Relaxed point defects in PtRhO4 (P2/m)

Each is one defect in a periodic cell, named by the atoms that it adds and removes. Nearby atoms may have rearranged, and its site needn't be the most stable one. Unless it was free, the lattice is the bulk crystal's, which may come from another functional.

One O vacancy (O47Pt12Rh12, net moment 11.3 μB), relaxed in r2SCAN:
71
Lattice="0 9.3562 0 -8.8526 3.1187 -0.0141 -0.0319 3.1187 9.1888" pbc="T T T"
Pt 0.001 -0.001 0
Pt -4.428 3.119 -0.004
Pt -4.429 6.237 -0.003
Pt -8.851 9.356 -0.013
Pt -4.424 9.355 -0.008
O -0.994 1.561 0.748
O -5.475 4.679 0.71
O -0.99 4.675 0.754
O -5.4 7.797 0.771
O -0.99 7.797 0.754
O -5.4 10.914 0.77
O -3.196 3.123 1.539
O -7.631 6.231 1.541
O -3.194 6.236 1.548
O -7.611 9.355 1.528
O -3.181 9.353 1.528
O -7.63 12.481 1.543
Rh -2.226 1.559 2.286
Rh -6.649 4.677 2.288
Rh -2.213 4.674 2.297
Rh -6.653 7.794 2.292
Rh -2.214 7.801 2.298
Rh -6.653 10.918 2.294
O -5.725 3.119 3.087
O -1.251 3.087 3.059
O -5.728 6.235 3.086
O -1.254 6.238 3.052
O -5.689 9.356 3.058
O -1.248 9.387 3.057
O -3.466 4.678 3.82
O -7.904 7.769 3.789
O -3.449 7.798 3.835
O -7.902 10.943 3.792
O -3.44 10.913 3.842
Pt -4.443 3.119 4.586
Pt -8.845 6.153 4.56
Pt -4.445 6.236 4.586
Pt -8.864 9.356 4.571
Pt -4.439 9.355 4.59
Pt -8.844 12.56 4.56
O -5.483 4.677 5.291
O -1.045 4.711 5.306
O -5.435 7.797 5.338
O -1.04 7.763 5.314
O -5.43 10.915 5.342
O -0.981 10.916 5.355
O -7.601 6.209 6.08
O -3.219 6.235 6.137
O -7.623 9.356 6.104
O -3.186 9.351 6.117
O -7.602 12.502 6.082
O -3.192 12.481 6.114
Rh -6.655 4.678 6.886
Rh -2.218 4.683 6.873
Rh -6.666 7.793 6.874
Rh -2.221 7.792 6.876
Rh -6.666 10.919 6.873
Rh -2.237 10.915 6.889
O -1.255 3.119 7.637
O -5.704 6.238 7.649
O -1.269 6.239 7.65
O -5.702 9.358 7.637
O -1.256 9.353 7.639
O -5.698 12.472 7.647
O -3.46 4.678 8.428
O -7.909 7.795 8.401
O -3.471 7.797 8.428
O -7.889 10.917 8.42
O -3.455 10.914 8.431
O -7.873 14.034 8.445
Pt -8.882 9.356 9.173
